Relaxed point defects in Dy2InTe (P63/mmc)

Each is one defect in a periodic cell, named by the atoms that it adds and removes. Nearby atoms may have rearranged, and its site needn't be the most stable one. Unless it was free, the lattice is the bulk crystal's, which may come from another functional.

One In vacancy (Dy28In13Te14), relaxed in r2SCAN:
55
Lattice="-8.3205 -7.2058 0 10.4007 -3.6029 0 0 0 15.8664" pbc="T T T"
Te -4.19 -7.168 0.105
Te 2.062 -3.647 0.105
Te 6.288 -3.596 0.105
Dy 6.251 -6.093 1.934
Dy -2.009 -5.951 1.934
Dy -0.082 -2.367 1.934
Dy 0.084 -9.518 2.002
Dy 2.116 -6.122 2.002
Dy -6.36 -5.977 2.002
Dy 4.16 -2.402 2
In -2.045 -8.3 3.967
In -4.168 -5.026 3.967
In 4.235 -4.887 3.967
In 0.196 -4.699 3.967
In 8.132 -4.687 3.967
In 1.971 -1.224 3.967
Dy 0.084 -9.518 5.931
Dy 2.116 -6.122 5.931
Dy -6.36 -5.977 5.931
Dy 4.16 -2.402 5.933
Dy 6.251 -6.093 5.999
Dy -2.009 -5.951 5.999
Dy -0.082 -2.367 5.999
Te -4.19 -7.168 7.828
Te 2.062 -3.647 7.828
Te 6.288 -3.596 7.828
Te 0.023 -7.177 7.942
Te 4.174 -7.24 7.942
Te 10.364 -3.597 7.942
Te -2.08 -3.603 8.001
Dy -2.127 -8.402 9.737
Dy 4.188 -4.765 9.737
Dy 2.1 -1.244 9.737
Dy 2.08 -8.407 9.88
Dy -4.165 -4.857 9.897
Dy 0.048 -4.782 9.897
Dy 8.277 -4.773 9.897
In -0.136 -9.471 11.9
In -6.291 -6.192 11.9
In -1.986 -6.127 11.9
In 2.267 -5.955 11.9
In 6.088 -6.025 11.9
In 4.16 -2.402 11.9
In 0.059 -2.26 11.9
Dy 2.08 -8.407 13.92
Dy -4.165 -4.857 13.903
Dy 0.048 -4.782 13.903
Dy 8.277 -4.773 13.903
Dy -2.127 -8.402 14.063
Dy 4.188 -4.765 14.063
Dy 2.1 -1.244 14.063
Te -2.08 -3.603 15.799
Te 0.023 -7.177 15.858
Te 4.174 -7.24 15.858
Te 10.364 -3.597 15.858
